Relaxed structures from a DFT study of one Ga atom on free-standing monolayer 1H-WSe2 with one W vacancy

They can include metastable forms and reference structures, such as a clean host or a free molecule. Learned potentials proposed many of the starting structures, and made any amorphous part.

A slab (GaSe54W26, net moment 1 μB), relaxed in r2SCAN+rVV10:
81
Lattice="14.8463 8.5715 0 -14.8463 8.5715 0 0 0 17" pbc="T T F"
Se -0.006 2.097 5.732
Se -1.669 4.831 5.831
Se 1.659 4.865 5.813
Se -4.942 4.742 5.868
Se 4.941 4.76 5.857
Se 8.246 4.763 5.9
Se -13.178 7.607 5.944
Se -9.842 7.583 5.86
Se -6.584 7.609 5.87
Se -3.302 7.649 5.871
Se 6.597 7.617 5.888
Se 9.883 7.602 5.917
Se -0.008 7.673 5.863
Se 3.3 7.656 5.866
Se -11.586 10.437 5.85
Se 11.581 10.42 5.916
Se -8.251 10.469 5.866
Se -4.952 10.489 5.89
Se -1.654 10.51 5.907
Se 1.634 10.511 5.903
Se 4.957 10.48 5.883
Se 8.259 10.458 5.888
Se 3.303 13.33 5.906
Se 6.613 13.315 5.88
Se -3.285 13.359 5.975
Se -0.018 13.386 5.994
Se 13.325 7.706 6.202
W 1.593 2.947 7.432
W 4.924 2.845 7.51
W -1.625 2.946 7.503
W -6.581 5.703 7.539
W -3.31 5.738 7.527
W 3.301 5.742 7.519
W 6.573 5.704 7.547
W -0.005 5.755 7.504
W -11.516 8.477 7.51
W -8.231 8.565 7.537
W -4.954 8.574 7.545
W 1.648 8.589 7.544
W 4.947 8.577 7.547
W 9.906 11.417 7.548
W -9.868 5.702 7.554
W 9.86 5.727 7.598
W 11.498 8.498 7.616
W -1.655 8.59 7.552
W 8.233 8.568 7.573
W -6.618 11.42 7.554
W -3.314 11.403 7.585
W -0.013 11.43 7.6
W 3.318 11.417 7.563
W 6.613 11.417 7.553
W 1.697 14.261 7.63
W -1.666 14.269 7.703
Se -0.013 1.893 9.024
Se 3.209 1.879 9.109
Se -3.247 1.914 9.19
Se 4.912 4.738 9.192
Se 8.194 4.744 9.23
Se -8.219 4.752 9.215
Se -4.934 4.757 9.206
Se -1.648 4.815 9.185
Se 1.637 4.788 9.164
Se -9.865 7.607 9.214
Se -6.593 7.606 9.207
Se -3.305 7.623 9.21
Se 0 7.627 9.202
Se 3.294 7.622 9.205
Se 6.57 7.606 9.221
Se -8.29 10.469 9.2
Se -4.986 10.451 9.23
Se 1.665 10.464 9.233
Se 4.967 10.467 9.225
Se 8.259 10.479 9.228
Se 3.367 13.296 9.248
Se 1.711 16.149 9.228
Se 9.831 7.612 9.285
Se -1.662 10.455 9.254
Se -3.396 13.272 9.278
Se 0.048 13.303 9.307
Se 13.154 7.606 9.392
Ga -1.864 14.424 11.268

A slab (GaSe54W26, net moment 1 μB), relaxed in r2SCAN+rVV10:
81
Lattice="14.8463 8.5715 0 -14.8463 8.5715 0 0 0 17" pbc="T T F"
Ga -1.864 14.425 5.727
Se 13.154 7.606 7.604
Se 9.832 7.613 7.712
Se -1.662 10.454 7.741
Se -3.398 13.271 7.715
Se 0.048 13.302 7.686
Se 3.369 13.294 7.746
Se -3.244 1.913 7.811
Se 4.912 4.738 7.804
Se 8.194 4.744 7.766
Se -8.218 4.751 7.781
Se -4.933 4.755 7.792
Se -1.647 4.811 7.814
Se 1.638 4.788 7.834
Se -9.864 7.606 7.78
Se -6.593 7.605 7.789
Se -3.305 7.622 7.786
Se 0.001 7.625 7.795
Se 3.295 7.622 7.792
Se 6.57 7.606 7.777
Se -8.29 10.469 7.795
Se -4.986 10.451 7.765
Se 1.666 10.462 7.763
Se 4.969 10.465 7.772
Se 8.261 10.479 7.77
Se 1.715 16.145 7.759
Se 3.209 1.88 7.885
Se -0.01 1.888 7.978
W -1.667 14.268 9.29
W -9.868 5.702 9.441
W 9.86 5.727 9.398
W 11.498 8.498 9.382
W -1.655 8.589 9.444
W 8.233 8.568 9.425
W -6.618 11.42 9.441
W -3.314 11.402 9.409
W -0.012 11.43 9.394
W 3.318 11.416 9.433
W 6.614 11.416 9.444
W 1.698 14.261 9.361
W 4.924 2.845 9.486
W -1.623 2.944 9.502
W -6.581 5.703 9.458
W -3.31 5.738 9.47
W 3.302 5.741 9.478
W 6.573 5.704 9.45
W -0.005 5.754 9.494
W -11.516 8.477 9.483
W -8.231 8.565 9.458
W -4.954 8.573 9.451
W 1.649 8.588 9.453
W 4.948 8.577 9.45
W 9.908 11.417 9.45
W 1.594 2.946 9.563
Se 13.323 7.702 10.796
Se -13.184 7.613 11.041
Se -3.284 13.358 11.019
Se -0.017 13.387 10.999
Se -4.942 4.743 11.129
Se 4.942 4.759 11.14
Se 8.247 4.762 11.095
Se -9.844 7.584 11.134
Se -6.585 7.61 11.125
Se -3.302 7.649 11.125
Se 6.598 7.616 11.109
Se 9.884 7.601 11.081
Se -0.008 7.673 11.133
Se 3.301 7.656 11.131
Se -11.585 10.436 11.145
Se 11.58 10.418 11.085
Se -8.251 10.469 11.128
Se -4.952 10.489 11.104
Se -1.653 10.51 11.088
Se 1.634 10.511 11.093
Se 4.957 10.48 11.114
Se 8.259 10.458 11.11
Se 3.301 13.331 11.088
Se 6.612 13.315 11.116
Se -1.67 4.832 11.168
Se 1.66 4.863 11.184
Se -0.008 2.102 11.273

A slab (GaSe54W26, net moment 1 μB), relaxed in r2SCAN+rVV10:
81
Lattice="14.8463 8.5715 0 -14.8463 8.5715 0 0 0 17" pbc="T T F"
Se -8.227 4.749 6.839
Se 8.225 4.749 6.839
Se -4.941 4.761 6.832
Se -1.657 4.823 6.807
Se 1.655 4.824 6.807
Se 4.939 4.761 6.832
Se -9.841 7.593 6.806
Se -6.586 7.613 6.83
Se -3.302 7.633 6.831
Se -0.001 7.644 6.839
Se 3.3 7.634 6.831
Se 6.584 7.613 6.831
Se 9.841 7.594 6.808
Se -8.254 10.469 6.831
Se -4.962 10.467 6.83
Se -1.655 10.484 6.831
Se 1.652 10.484 6.832
Se 4.96 10.467 6.831
Se 8.252 10.469 6.832
Se -3.35 13.297 6.807
Se 3.349 13.297 6.806
Se -3.288 1.897 6.855
Se 3.286 1.898 6.853
Se -0.001 1.993 6.868
Se -13.12 7.574 6.865
Se 13.119 7.574 6.868
Se -0.001 13.347 6.853
Ga -0.001 -0.001 8.498
W -4.952 2.858 8.501
W 4.95 2.858 8.5
W -1.681 2.978 8.501
W 1.679 2.979 8.501
W -9.88 5.704 8.499
W -6.581 5.713 8.5
W -3.296 5.734 8.5
W -0.001 5.735 8.5
W 3.295 5.735 8.5
W 6.579 5.712 8.5
W 9.878 5.704 8.501
W -11.427 8.537 8.498
W 11.426 8.537 8.502
W -8.233 8.558 8.5
W -4.95 8.571 8.5
W -1.658 8.588 8.5
W 1.656 8.588 8.5
W 4.948 8.571 8.5
W 8.231 8.558 8.501
W -6.61 11.413 8.5
W -3.32 11.421 8.5
W -0.001 11.426 8.5
W 3.318 11.422 8.5
W 6.608 11.413 8.5
W -1.74 14.198 8.501
W 1.739 14.198 8.499
Se -3.288 1.898 10.148
Se 3.286 1.897 10.146
Se -0.001 1.994 10.134
Se -13.122 7.575 10.13
Se 13.119 7.574 10.134
Se -0.001 13.348 10.147
Se -8.227 4.749 10.161
Se 8.225 4.749 10.162
Se -4.941 4.761 10.169
Se -1.657 4.823 10.194
Se 1.655 4.824 10.194
Se 4.939 4.761 10.169
Se -9.843 7.594 10.193
Se -6.586 7.613 10.17
Se -3.302 7.633 10.17
Se -0.001 7.644 10.162
Se 3.3 7.634 10.17
Se 6.584 7.613 10.17
Se 9.84 7.594 10.194
Se -8.254 10.469 10.168
Se -4.962 10.467 10.17
Se -1.654 10.484 10.169
Se 1.652 10.484 10.169
Se 4.959 10.468 10.17
Se 8.252 10.469 10.169
Se -3.35 13.297 10.194
Se 3.348 13.298 10.193
